Relaxed structures from a DFT study of an adlayer of NH on Ru(10-15)

They can include metastable forms and reference structures, such as a clean host or a free molecule. Learned potentials proposed many of the starting structures, and made any amorphous part.

A slab (H8N8Ru80), relaxed in rev-vdW-DF2 with the first 40 atoms held:
96
Lattice="12.5651 0 0 -1.1695 10.7792 0 0 0 22.5" pbc="T T F"
Ru 6.883 0.747 6
Ru 6.591 3.442 6
Ru 6.299 6.136 6
Ru 6.006 8.831 6
Ru 0.308 0.034 6.134
Ru 0.016 2.728 6.134
Ru -0.276 5.423 6.134
Ru -0.569 8.118 6.134
Ru 4.544 1.856 6.804
Ru 4.252 4.551 6.804
Ru 3.96 7.246 6.804
Ru 3.667 9.941 6.804
Ru 10.535 1.143 6.937
Ru 10.242 3.838 6.937
Ru 9.95 6.533 6.937
Ru 9.657 9.227 6.937
Ru 2.498 0.271 7.607
Ru 2.205 2.966 7.607
Ru 1.913 5.661 7.607
Ru 1.621 8.355 7.607
Ru 8.196 2.252 7.741
Ru 7.903 4.947 7.741
Ru 7.611 7.642 7.741
Ru 7.318 10.337 7.741
Ru 0.159 1.381 8.411
Ru -0.134 4.075 8.411
Ru -0.426 6.77 8.411
Ru -0.718 9.465 8.411
Ru 6.149 0.667 8.544
Ru 5.857 3.362 8.544
Ru 5.564 6.057 8.544
Ru 5.272 8.752 8.544
Ru 10.385 2.49 9.214
Ru 10.092 5.185 9.214
Ru 9.8 7.88 9.214
Ru 9.508 10.574 9.214
Ru 3.81 1.777 9.348
Ru 3.518 4.471 9.348
Ru 3.225 7.166 9.348
Ru 2.933 9.861 9.348
Ru 8.367 0.908 10.038
Ru 8.037 3.599 9.979
Ru 7.782 6.297 10.039
Ru 7.453 8.989 9.979
Ru 1.772 0.187 10.119
Ru 1.476 2.894 10.11
Ru 1.186 5.576 10.119
Ru 0.891 8.282 10.11
Ru 5.989 2.039 10.801
Ru 5.703 4.684 10.8
Ru 5.404 7.429 10.802
Ru 5.118 10.074 10.8
Ru 11.941 1.295 10.947
Ru 11.708 3.996 10.92
Ru 11.356 6.685 10.947
Ru 11.123 9.386 10.92
Ru 3.913 0.43 11.593
Ru 3.327 5.82 11.591
Ru 3.622 3.111 11.657
Ru 3.037 8.504 11.657
Ru 9.674 2.382 11.796
Ru 9.376 5.139 11.796
Ru 9.09 7.771 11.796
Ru 8.792 10.528 11.795
Ru 1.668 1.542 12.349
Ru 0.814 9.635 12.35
Ru 1.399 4.246 12.351
Ru 1.084 6.931 12.351
Ru 7.545 0.82 12.453
Ru 6.962 6.209 12.453
Ru 7.2 3.508 12.553
Ru 6.615 8.9 12.553
Ru 11.932 2.636 13.199
N 9.069 3.712 13.207
Ru 11.636 5.375 13.199
Ru 11.347 8.027 13.199
N 8.485 9.1 13.207
Ru 11.052 10.764 13.199
Ru 5.305 2.019 13.306
Ru 5.012 4.556 13.301
Ru 4.709 7.406 13.304
Ru 4.439 9.946 13.302
N 0.662 1.436 14.103
N 0.337 4.126 14.075
N 0.075 6.826 14.103
N -0.246 9.516 14.074
H 9.38 3.745 14.183
H 8.796 9.133 14.183
N 5.36 0.581 14.586
N 4.773 5.97 14.579
H 1.079 1.48 15.04
H 0.779 4.174 15
H 0.49 6.871 15.042
H 0.198 9.566 14.999
H 5.569 0.601 15.591
H 4.714 5.962 15.604

A slab (H8N8Ru80), relaxed in rev-vdW-DF2 with the first 40 atoms held:
96
Lattice="12.5651 0 0 -1.1695 10.7792 0 0 0 22.5" pbc="T T F"
Ru 6.883 0.747 6
Ru 6.591 3.442 6
Ru 6.299 6.136 6
Ru 6.006 8.831 6
Ru 0.308 0.034 6.134
Ru 0.016 2.728 6.134
Ru -0.276 5.423 6.134
Ru -0.569 8.118 6.134
Ru 4.544 1.856 6.804
Ru 4.252 4.551 6.804
Ru 3.96 7.246 6.804
Ru 3.667 9.941 6.804
Ru 10.535 1.143 6.937
Ru 10.242 3.838 6.937
Ru 9.95 6.533 6.937
Ru 9.657 9.227 6.937
Ru 2.498 0.271 7.607
Ru 2.205 2.966 7.607
Ru 1.913 5.661 7.607
Ru 1.621 8.355 7.607
Ru 8.196 2.252 7.741
Ru 7.903 4.947 7.741
Ru 7.611 7.642 7.741
Ru 7.318 10.337 7.741
Ru 0.159 1.381 8.411
Ru -0.134 4.075 8.411
Ru -0.426 6.77 8.411
Ru -0.718 9.465 8.411
Ru 6.149 0.667 8.544
Ru 5.857 3.362 8.544
Ru 5.564 6.057 8.544
Ru 5.272 8.752 8.544
Ru 10.385 2.49 9.214
Ru 10.092 5.185 9.214
Ru 9.8 7.88 9.214
Ru 9.508 10.574 9.214
Ru 3.81 1.777 9.348
Ru 3.518 4.471 9.348
Ru 3.225 7.166 9.348
Ru 2.933 9.861 9.348
Ru 8.335 0.906 9.979
Ru 8.053 3.6 10.031
Ru 7.751 6.296 10.003
Ru 7.467 8.998 10.021
Ru 1.774 0.182 10.116
Ru 1.492 2.903 10.133
Ru 1.197 5.571 10.123
Ru 0.905 8.296 10.127
Ru 6.013 2.013 10.799
Ru 5.711 4.714 10.78
Ru 5.422 7.393 10.799
Ru 5.132 10.108 10.802
Ru 11.982 1.303 10.914
Ru 11.671 3.996 10.935
Ru 11.4 6.691 10.917
Ru 11.091 9.387 10.932
Ru 3.882 0.393 11.617
Ru 3.3 5.793 11.631
Ru 9.624 2.413 11.739
Ru 3.585 3.116 11.697
Ru 9.372 5.095 11.71
Ru 9.048 7.822 11.734
Ru 3.004 8.498 11.721
Ru 8.729 10.493 11.732
Ru 1.558 1.522 12.309
Ru 0.978 6.908 12.311
Ru 0.736 9.643 12.346
Ru 1.319 4.251 12.352
Ru 7.334 3.533 12.534
Ru 7.057 6.3 12.534
Ru 6.698 8.831 12.474
Ru 7.593 0.881 12.55
Ru 11.831 2.614 13.197
Ru 11.527 5.378 13.201
Ru 4.71 7.267 13.241
Ru 11.248 8.01 13.199
Ru 10.93 10.763 13.19
Ru 5.256 1.788 13.296
Ru 5.02 4.659 13.286
Ru 4.445 10.065 13.324
N 10.413 1.137 13.357
N 9.843 6.526 13.353
N 3.872 3.13 13.748
N 3.282 8.538 13.771
N 6.898 4.904 13.962
N -0.322 9.526 14.047
N 0.26 4.125 14.056
H 9.842 1.078 14.209
H 9.258 6.476 14.197
N 6.613 0.706 14.321
H 3.107 3.087 14.433
H 2.528 8.46 14.465
H 7.234 4.991 14.928
H 0.655 4.191 14.998
H 0.073 9.595 14.991
H 7.027 0.765 15.256

A slab (H8N8Ru80), relaxed in rev-vdW-DF2 with the first 40 atoms held:
96
Lattice="12.5651 0 0 -1.1695 10.7792 0 0 0 22.5" pbc="T T F"
Ru 6.883 0.747 6
Ru 6.591 3.442 6
Ru 6.299 6.136 6
Ru 6.006 8.831 6
Ru 0.308 0.034 6.134
Ru 0.016 2.728 6.134
Ru -0.276 5.423 6.134
Ru -0.569 8.118 6.134
Ru 4.544 1.856 6.804
Ru 4.252 4.551 6.804
Ru 3.96 7.246 6.804
Ru 3.667 9.941 6.804
Ru 10.535 1.143 6.937
Ru 10.242 3.838 6.937
Ru 9.95 6.533 6.937
Ru 9.657 9.227 6.937
Ru 2.498 0.271 7.607
Ru 2.205 2.966 7.607
Ru 1.913 5.661 7.607
Ru 1.621 8.355 7.607
Ru 8.196 2.252 7.741
Ru 7.903 4.947 7.741
Ru 7.611 7.642 7.741
Ru 7.318 10.337 7.741
Ru 0.159 1.381 8.411
Ru -0.134 4.075 8.411
Ru -0.426 6.77 8.411
Ru -0.718 9.465 8.411
Ru 6.149 0.667 8.544
Ru 5.857 3.362 8.544
Ru 5.564 6.057 8.544
Ru 5.272 8.752 8.544
Ru 10.385 2.49 9.214
Ru 10.092 5.185 9.214
Ru 9.8 7.88 9.214
Ru 9.508 10.574 9.214
Ru 3.81 1.777 9.348
Ru 3.518 4.471 9.348
Ru 3.225 7.166 9.348
Ru 2.933 9.861 9.348
Ru 8.347 0.904 10.033
Ru 8.044 3.598 9.98
Ru 7.762 6.285 10.021
Ru 7.459 8.987 10.002
Ru 1.782 0.209 10.133
Ru 1.483 2.879 10.115
Ru 1.195 5.599 10.129
Ru 0.906 8.265 10.123
Ru 6.018 2.017 10.795
Ru 5.713 4.7 10.806
Ru 5.423 7.414 10.798
Ru 5.122 10.093 10.784
Ru 11.968 1.298 10.935
Ru 11.69 3.999 10.915
Ru 11.382 6.688 10.935
Ru 11.108 9.389 10.915
Ru 3.585 3.127 11.617
Ru 3.007 8.505 11.631
Ru 3.878 0.41 11.698
Ru 9.613 2.401 11.742
Ru 9.326 5.1 11.732
Ru 3.297 5.811 11.714
Ru 9.043 7.774 11.734
Ru 8.794 10.509 11.71
Ru 1.611 1.563 12.348
Ru 1.27 4.222 12.306
Ru 0.686 9.605 12.31
Ru 1.024 6.953 12.356
Ru 7.626 0.807 12.534
Ru 7.311 3.463 12.549
Ru 6.975 6.278 12.475
Ru 6.783 8.833 12.529
Ru 11.81 2.686 13.192
Ru 11.534 5.317 13.195
Ru 4.705 7.358 13.243
Ru 11.223 8.072 13.198
Ru 10.968 10.708 13.202
Ru 5.233 2.054 13.292
Ru 5.032 4.571 13.328
Ru 4.438 9.977 13.288
N 10.121 3.838 13.358
N 9.552 9.239 13.357
N 4.164 0.444 13.751
N 3.568 5.809 13.763
N 6.323 10.153 13.964
N 0.557 1.451 14.052
N -0.038 6.827 14.054
H 9.55 3.779 14.21
H 8.967 9.168 14.198
N 6.32 3.406 14.321
H 3.407 0.324 14.437
H 2.807 5.723 14.448
H 6.669 10.139 14.931
H 0.957 1.524 14.993
H 0.356 6.898 14.997
H 6.733 3.444 15.257

A slab (H12N12Ru80), relaxed in rev-vdW-DF2 with the first 40 atoms held:
104
Lattice="12.5651 0 0 -1.1695 10.7792 0 0 0 22.5" pbc="T T F"
Ru 6.883 0.747 6
Ru 6.591 3.442 6
Ru 6.299 6.136 6
Ru 6.006 8.831 6
Ru 0.308 0.034 6.134
Ru 0.016 2.728 6.134
Ru -0.276 5.423 6.134
Ru -0.569 8.118 6.134
Ru 4.544 1.856 6.804
Ru 4.252 4.551 6.804
Ru 3.96 7.246 6.804
Ru 3.667 9.941 6.804
Ru 10.535 1.143 6.937
Ru 10.242 3.838 6.937
Ru 9.95 6.533 6.937
Ru 9.657 9.227 6.937
Ru 2.498 0.271 7.607
Ru 2.205 2.966 7.607
Ru 1.913 5.661 7.607
Ru 1.621 8.355 7.607
Ru 8.196 2.252 7.741
Ru 7.903 4.947 7.741
Ru 7.611 7.642 7.741
Ru 7.318 10.337 7.741
Ru 0.159 1.381 8.411
Ru -0.134 4.075 8.411
Ru -0.426 6.77 8.411
Ru -0.718 9.465 8.411
Ru 6.149 0.667 8.544
Ru 5.857 3.362 8.544
Ru 5.564 6.057 8.544
Ru 5.272 8.752 8.544
Ru 10.385 2.49 9.214
Ru 10.092 5.185 9.214
Ru 9.8 7.88 9.214
Ru 9.508 10.574 9.214
Ru 3.81 1.777 9.348
Ru 3.518 4.471 9.348
Ru 3.225 7.166 9.348
Ru 2.933 9.861 9.348
Ru 8.354 0.906 10.008
Ru 8.049 3.6 10.005
Ru 7.769 6.295 10.008
Ru 7.464 8.99 10.005
Ru 1.765 0.184 10.116
Ru 1.46 2.895 10.112
Ru 1.18 5.574 10.116
Ru 0.875 8.285 10.112
Ru 5.982 2.019 10.781
Ru 5.693 4.702 10.778
Ru 5.398 7.409 10.781
Ru 5.108 10.091 10.778
Ru 11.979 1.298 10.929
Ru 11.71 3.999 10.936
Ru 11.394 6.688 10.929
Ru 11.125 9.389 10.936
Ru 3.927 0.443 11.619
Ru 3.591 3.101 11.562
Ru 3.342 5.832 11.619
Ru 3.006 8.491 11.562
Ru 9.676 2.397 11.88
Ru 9.382 5.126 11.88
Ru 9.092 7.786 11.879
Ru 8.797 10.516 11.879
Ru 1.439 4.242 12.33
Ru 0.855 9.631 12.33
Ru 1.689 1.55 12.364
Ru 1.104 6.94 12.364
Ru 7.416 0.804 12.545
Ru 7.238 3.512 12.491
Ru 6.832 6.193 12.545
Ru 6.652 8.902 12.492
Ru 12.243 0.014 13.273
Ru 5.292 1.924 13.342
Ru 11.964 2.61 13.27
N 9.015 3.706 13.261
Ru 4.981 4.656 13.332
Ru 11.658 5.404 13.273
Ru 4.707 7.313 13.342
Ru 11.379 8 13.27
N 8.43 9.095 13.26
Ru 4.397 10.045 13.332
N 10.415 1.131 13.371
N 9.828 6.521 13.37
N 0.382 4.131 14.03
N -0.203 9.52 14.03
H 9.881 1.072 14.246
N 0.773 1.446 14.164
H 9.416 3.749 14.21
H 9.294 6.463 14.246
N 0.188 6.836 14.164
H 8.831 9.139 14.209
N 6.515 0.702 14.386
N 5.931 6.092 14.386
N 4.922 3.267 14.693
N 4.337 8.656 14.694
H 0.879 4.179 14.927
H 0.294 9.568 14.926
H 1.196 1.498 15.099
H 0.611 6.888 15.098
H 6.851 0.728 15.356
H 6.267 6.119 15.356
H 5.453 3.334 15.573
H 4.873 8.723 15.572

A slab (H12N12Ru80), relaxed in rev-vdW-DF2 with the first 40 atoms held:
104
Lattice="12.5651 0 0 -1.1695 10.7792 0 0 0 22.5" pbc="T T F"
Ru 6.883 0.747 6
Ru 6.591 3.442 6
Ru 6.299 6.136 6
Ru 6.006 8.831 6
Ru 0.308 0.034 6.134
Ru 0.016 2.728 6.134
Ru -0.276 5.423 6.134
Ru -0.569 8.118 6.134
Ru 4.544 1.856 6.804
Ru 4.252 4.551 6.804
Ru 3.96 7.246 6.804
Ru 3.667 9.941 6.804
Ru 10.535 1.143 6.937
Ru 10.242 3.838 6.937
Ru 9.95 6.533 6.937
Ru 9.657 9.227 6.937
Ru 2.498 0.271 7.607
Ru 2.205 2.966 7.607
Ru 1.913 5.661 7.607
Ru 1.621 8.355 7.607
Ru 8.196 2.252 7.741
Ru 7.903 4.947 7.741
Ru 7.611 7.642 7.741
Ru 7.318 10.337 7.741
Ru 0.159 1.381 8.411
Ru -0.134 4.075 8.411
Ru -0.426 6.77 8.411
Ru -0.718 9.465 8.411
Ru 6.149 0.667 8.544
Ru 5.857 3.362 8.544
Ru 5.564 6.057 8.544
Ru 5.272 8.752 8.544
Ru 10.385 2.49 9.214
Ru 10.092 5.185 9.214
Ru 9.8 7.88 9.214
Ru 9.508 10.574 9.214
Ru 3.81 1.777 9.348
Ru 3.518 4.471 9.348
Ru 3.225 7.166 9.348
Ru 2.933 9.861 9.348
Ru 8.352 0.909 10.021
Ru 8.044 3.599 9.957
Ru 7.768 6.293 10.022
Ru 7.448 8.987 10.006
Ru 1.798 0.194 10.117
Ru 1.488 2.896 10.104
Ru 1.214 5.577 10.115
Ru 0.926 8.284 10.115
Ru 6.021 2.02 10.797
Ru 5.728 4.708 10.799
Ru 5.412 7.399 10.799
Ru 5.115 10.102 10.799
Ru 11.952 1.3 10.92
Ru 11.698 3.996 10.886
Ru 11.359 6.683 10.917
Ru 11.107 9.385 10.887
Ru 3.572 3.115 11.627
Ru 3.868 0.421 11.707
Ru 3.284 5.806 11.706
Ru 9.11 7.769 11.734
Ru 2.994 8.504 11.7
Ru 8.811 10.537 11.733
Ru 9.649 2.387 11.759
Ru 9.355 5.13 11.763
Ru 1.557 1.548 12.315
Ru 0.927 6.915 12.31
Ru 1.262 4.214 12.358
Ru 0.64 9.612 12.352
Ru 7.643 0.844 12.503
Ru 7.063 6.202 12.505
Ru 7.316 3.519 12.566
Ru 6.77 8.915 12.582
Ru 5.26 2.048 13.28
Ru 11.822 2.669 13.256
N 9.971 3.804 13.279
Ru 4.991 4.519 13.283
Ru 11.542 5.323 13.263
Ru 11.246 8.05 13.274
N 9.419 9.206 13.256
Ru 10.96 10.717 13.263
Ru 4.725 7.319 13.414
Ru 4.431 10.034 13.413
N 4.112 0.531 13.749
N 3.544 5.752 13.748
N 3.186 8.526 13.709
N 6.635 7.448 13.985
N 6.324 10.317 13.987
N 0.571 1.436 14.065
N -0.014 6.811 14.091
H 8.877 9.15 14.127
H 9.447 3.748 14.162
N 0.308 4.119 14.169
N -0.281 9.514 14.195
N 6.314 3.412 14.322
H 2.379 8.443 14.343
H 3.31 0.424 14.381
H 2.737 5.673 14.379
H 0.931 1.498 15.024
H 6.982 7.491 14.95
H 6.674 10.349 14.951
H 0.637 4.13 15.143
H 0.296 6.835 15.069
H 0.005 9.553 15.181
H 6.723 3.455 15.26

A slab (H12N12Ru80), relaxed in rev-vdW-DF2 with the first 40 atoms held:
104
Lattice="12.5651 0 0 -1.1695 10.7792 0 0 0 22.5" pbc="T T F"
Ru 6.883 0.747 6
Ru 6.591 3.442 6
Ru 6.299 6.136 6
Ru 6.006 8.831 6
Ru 0.308 0.034 6.134
Ru 0.016 2.728 6.134
Ru -0.276 5.423 6.134
Ru -0.569 8.118 6.134
Ru 4.544 1.856 6.804
Ru 4.252 4.551 6.804
Ru 3.96 7.246 6.804
Ru 3.667 9.941 6.804
Ru 10.535 1.143 6.937
Ru 10.242 3.838 6.937
Ru 9.95 6.533 6.937
Ru 9.657 9.227 6.937
Ru 2.498 0.271 7.607
Ru 2.205 2.966 7.607
Ru 1.913 5.661 7.607
Ru 1.621 8.355 7.607
Ru 8.196 2.252 7.741
Ru 7.903 4.947 7.741
Ru 7.611 7.642 7.741
Ru 7.318 10.337 7.741
Ru 0.159 1.381 8.411
Ru -0.134 4.075 8.411
Ru -0.426 6.77 8.411
Ru -0.718 9.465 8.411
Ru 6.149 0.667 8.544
Ru 5.857 3.362 8.544
Ru 5.564 6.057 8.544
Ru 5.272 8.752 8.544
Ru 10.385 2.49 9.214
Ru 10.092 5.185 9.214
Ru 9.8 7.88 9.214
Ru 9.508 10.574 9.214
Ru 3.81 1.777 9.348
Ru 3.518 4.471 9.348
Ru 3.225 7.166 9.348
Ru 2.933 9.861 9.348
Ru 8.336 0.904 10.005
Ru 8.043 3.599 10.004
Ru 7.751 6.294 10.004
Ru 7.459 8.989 10.004
Ru 1.798 0.195 10.123
Ru 1.505 2.89 10.123
Ru 1.213 5.585 10.123
Ru 0.92 8.28 10.123
Ru 6.005 2.015 10.804
Ru 5.713 4.71 10.804
Ru 5.42 7.404 10.804
Ru 5.128 10.099 10.804
Ru 11.958 1.297 10.892
Ru 11.666 3.992 10.893
Ru 11.374 6.687 10.892
Ru 11.081 9.382 10.892
Ru 3.872 0.42 11.701
Ru 9.674 2.413 11.707
Ru 3.58 3.115 11.701
Ru 9.382 5.108 11.707
Ru 3.287 5.809 11.701
Ru 9.09 7.803 11.707
Ru 2.995 8.504 11.701
Ru 8.797 10.498 11.707
Ru 1.495 1.525 12.352
Ru 1.202 4.22 12.352
Ru 0.91 6.915 12.352
Ru 0.618 9.61 12.352
Ru 7.719 0.838 12.562
Ru 7.427 3.532 12.562
Ru 7.135 6.227 12.562
Ru 6.842 8.921 12.562
Ru 11.824 2.646 13.188
Ru 11.532 5.34 13.188
Ru 11.239 8.035 13.189
Ru 10.947 10.731 13.188
Ru 5.329 1.941 13.449
Ru 5.036 4.637 13.449
Ru 4.744 7.331 13.449
Ru 4.452 10.026 13.448
N 4.081 0.443 13.712
N 3.788 3.137 13.712
N 3.495 5.832 13.711
N 3.204 8.527 13.711
N 7.249 2.15 13.976
N 6.957 4.845 13.976
N 6.665 7.539 13.976
N 6.373 10.234 13.975
N 0.488 1.416 14.153
N 0.195 4.111 14.154
N -0.097 6.805 14.154
N -0.39 9.501 14.154
H 3.277 0.355 14.348
H 2.986 3.05 14.35
H 2.692 5.745 14.348
H 2.401 8.441 14.35
H 7.642 2.192 14.923
H 7.349 4.887 14.923
H 7.056 7.581 14.923
H 6.765 10.277 14.922
H 0.783 1.449 15.137
H 0.489 4.144 15.138
H 0.197 6.837 15.139
H -0.095 9.533 15.138

A slab (H12N12Ru80), relaxed in rev-vdW-DF2 with the first 40 atoms held:
104
Lattice="12.5651 0 0 -1.1695 10.7792 0 0 0 22.5" pbc="T T F"
Ru 6.883 0.747 6
Ru 6.591 3.442 6
Ru 6.299 6.136 6
Ru 6.006 8.831 6
Ru 0.308 0.034 6.134
Ru 0.016 2.728 6.134
Ru -0.276 5.423 6.134
Ru -0.569 8.118 6.134
Ru 4.544 1.856 6.804
Ru 4.252 4.551 6.804
Ru 3.96 7.246 6.804
Ru 3.667 9.941 6.804
Ru 10.535 1.143 6.937
Ru 10.242 3.838 6.937
Ru 9.95 6.533 6.937
Ru 9.657 9.227 6.937
Ru 2.498 0.271 7.607
Ru 2.205 2.966 7.607
Ru 1.913 5.661 7.607
Ru 1.621 8.355 7.607
Ru 8.196 2.252 7.741
Ru 7.903 4.947 7.741
Ru 7.611 7.642 7.741
Ru 7.318 10.337 7.741
Ru 0.159 1.381 8.411
Ru -0.134 4.075 8.411
Ru -0.426 6.77 8.411
Ru -0.718 9.465 8.411
Ru 6.149 0.667 8.544
Ru 5.857 3.362 8.544
Ru 5.564 6.057 8.544
Ru 5.272 8.752 8.544
Ru 10.385 2.49 9.214
Ru 10.092 5.185 9.214
Ru 9.8 7.88 9.214
Ru 9.508 10.574 9.214
Ru 3.81 1.777 9.348
Ru 3.518 4.471 9.348
Ru 3.225 7.166 9.348
Ru 2.933 9.861 9.348
Ru 8.361 0.906 10.026
Ru 8.052 3.598 9.998
Ru 7.772 6.295 10.004
Ru 7.464 8.992 9.999
Ru 1.77 0.179 10.12
Ru 1.464 2.9 10.123
Ru 1.161 5.569 10.102
Ru 0.874 8.282 10.147
Ru 5.974 2.022 10.784
Ru 5.681 4.702 10.782
Ru 5.388 7.407 10.783
Ru 5.1 10.089 10.781
Ru 11.966 1.292 10.915
Ru 11.709 3.993 10.936
Ru 11.402 6.692 10.927
Ru 11.127 9.398 10.923
Ru 3.923 0.436 11.637
Ru 3.607 3.094 11.569
Ru 3.408 5.828 11.644
Ru 3.022 8.518 11.572
Ru 9.657 2.385 11.841
Ru 8.775 10.524 11.837
Ru 9.379 5.129 11.871
Ru 9.095 7.79 11.862
Ru 1.62 1.558 12.296
Ru 1.382 4.211 12.412
Ru 0.848 9.646 12.354
Ru 7.426 0.806 12.527
Ru 7.246 3.517 12.478
Ru 6.868 6.201 12.511
Ru 1.084 6.955 12.498
Ru 6.663 8.903 12.478
Ru 12.2 0.037 13.186
Ru 11.918 2.587 13.183
N 9.029 3.693 13.24
N 8.444 9.114 13.237
Ru 11.621 5.4 13.295
N 2.378 5.68 13.336
Ru 11.365 8.032 13.26
Ru 4.418 10.054 13.346
N 10.486 1.137 13.424
Ru 5.312 1.921 13.355
Ru 5.092 4.632 13.358
N 9.82 6.532 13.366
Ru 4.795 7.359 13.36
N -0.238 9.621 14.041
N 0.279 4.03 14.11
H 9.881 1.058 14.25
H 9.441 3.715 14.184
H 9.285 6.484 14.242
H 8.856 9.182 14.18
H 2.669 5.72 14.322
N 0.061 6.859 14.261
N 6.553 0.711 14.385
N 6.006 6.109 14.388
N 5.027 3.263 14.731
N 4.421 8.68 14.728
H 0.255 9.641 14.94
H 0.749 4.108 15.019
H 0.487 6.918 15.196
H 6.37 6.144 15.346
H 6.881 0.74 15.358
H 5.58 3.293 15.599
H 4.972 8.781 15.591

A slab (H16N16Ru80), relaxed in rev-vdW-DF2 with the first 40 atoms held:
112
Lattice="12.5651 0 0 -1.1695 10.7792 0 0 0 22.5" pbc="T T F"
Ru 6.883 0.747 6
Ru 6.591 3.442 6
Ru 6.299 6.136 6
Ru 6.006 8.831 6
Ru 0.308 0.034 6.134
Ru 0.016 2.728 6.134
Ru -0.276 5.423 6.134
Ru -0.569 8.118 6.134
Ru 4.544 1.856 6.804
Ru 4.252 4.551 6.804
Ru 3.96 7.246 6.804
Ru 3.667 9.941 6.804
Ru 10.535 1.143 6.937
Ru 10.242 3.838 6.937
Ru 9.95 6.533 6.937
Ru 9.657 9.227 6.937
Ru 2.498 0.271 7.607
Ru 2.205 2.966 7.607
Ru 1.913 5.661 7.607
Ru 1.621 8.355 7.607
Ru 8.196 2.252 7.741
Ru 7.903 4.947 7.741
Ru 7.611 7.642 7.741
Ru 7.318 10.337 7.741
Ru 0.159 1.381 8.411
Ru -0.134 4.075 8.411
Ru -0.426 6.77 8.411
Ru -0.718 9.465 8.411
Ru 6.149 0.667 8.544
Ru 5.857 3.362 8.544
Ru 5.564 6.057 8.544
Ru 5.272 8.752 8.544
Ru 10.385 2.49 9.214
Ru 10.092 5.185 9.214
Ru 9.8 7.88 9.214
Ru 9.508 10.574 9.214
Ru 3.81 1.777 9.348
Ru 3.518 4.471 9.348
Ru 3.225 7.166 9.348
Ru 2.933 9.861 9.348
Ru 8.353 0.906 10.035
Ru 8.062 3.601 10.036
Ru 7.768 6.296 10.035
Ru 7.477 8.991 10.037
Ru 1.796 0.195 10.104
Ru 1.503 2.891 10.104
Ru 1.211 5.585 10.104
Ru 0.918 8.28 10.104
Ru 5.989 2.013 10.787
Ru 5.697 4.708 10.787
Ru 5.404 7.402 10.787
Ru 5.112 10.098 10.787
Ru 11.986 1.3 10.878
Ru 11.694 3.995 10.877
Ru 11.401 6.69 10.878
Ru 11.109 9.385 10.877
Ru 3.856 0.418 11.694
Ru 3.564 3.113 11.694
Ru 3.271 5.808 11.694
Ru 2.979 8.502 11.694
Ru 9.736 2.42 11.807
Ru 9.443 5.113 11.807
Ru 9.151 7.81 11.807
Ru 8.859 10.503 11.807
Ru 1.516 1.528 12.312
Ru 1.223 4.223 12.313
Ru 0.931 6.918 12.312
Ru 0.638 9.612 12.313
Ru 7.622 0.827 12.55
Ru 7.33 3.522 12.55
Ru 7.037 6.216 12.55
Ru 6.746 8.911 12.55
N 10.374 1.125 13.341
N 10.087 3.82 13.34
N 9.789 6.514 13.341
N 9.503 9.21 13.341
Ru 5.284 1.936 13.421
Ru 11.889 2.649 13.392
Ru 4.991 4.631 13.42
Ru 11.596 5.351 13.392
Ru 4.699 7.326 13.42
Ru 11.304 8.038 13.392
Ru 4.406 10.021 13.421
Ru 11.011 10.741 13.392
N 4.049 0.439 13.72
N 3.758 3.134 13.719
N 3.465 5.829 13.72
N 3.173 8.524 13.719
N 7.182 2.142 13.987
N 6.888 4.837 13.987
N 6.597 7.532 13.987
N 6.304 10.227 13.987
H 9.776 1.06 14.173
N 0.72 1.441 14.168
H 9.488 3.755 14.171
N 0.422 4.135 14.165
H 9.191 6.45 14.173
N 0.136 6.831 14.168
H 8.904 9.145 14.172
N -0.163 9.525 14.165
H 3.243 0.353 14.348
H 2.95 3.047 14.347
H 2.659 5.743 14.349
H 2.365 8.437 14.347
H 7.528 2.181 14.953
H 7.234 4.875 14.954
H 6.943 7.571 14.953
H 6.65 10.265 14.954
H 1.029 1.475 15.147
H 0.736 4.17 15.143
H 0.445 6.865 15.147
H 0.152 9.559 15.142
